Relaxed surfaces of BiSe3MgEr3 (Pm-3m)

Miller indices refer to the conventional cell with roughly a = 5.8 Å. A slab's termination, or an adsorbate's site, needn't be the most stable one. Unless it was free, the lattice is the bulk crystal's, which may come from another functional.

A (100) slab (3 Bi, 9 Er, 3 Mg and 9 Se atoms), relaxed in r2SCAN+rVV10 with the first 8 atoms held:
24
Lattice="5.8284 0 0 0 5.8284 0 0 0 29.851" pbc="T T F"
Bi 0 0 13.468
Er 2.914 0 13.468
Er 0 2.914 13.468
Se 2.914 2.914 13.468
Er 0 0 16.383
Se 2.914 0 16.383
Se 0 2.914 16.383
Mg 2.914 2.914 16.383
Bi 0 0 7.079
Er 2.914 0 7.935
Er 0 2.914 7.935
Se 2.914 2.914 7.982
Er 0 0 10.406
Mg 2.914 2.914 10.625
Se 2.914 0 10.665
Se 0 2.914 10.665
Se 2.914 2.914 19.213
Bi 0 0 19.298
Er 2.914 0 19.333
Er 0 2.914 19.333
Mg 2.914 2.914 21.95
Er 0 0 22.158
Se 2.914 0 22.282
Se 0 2.914 22.282
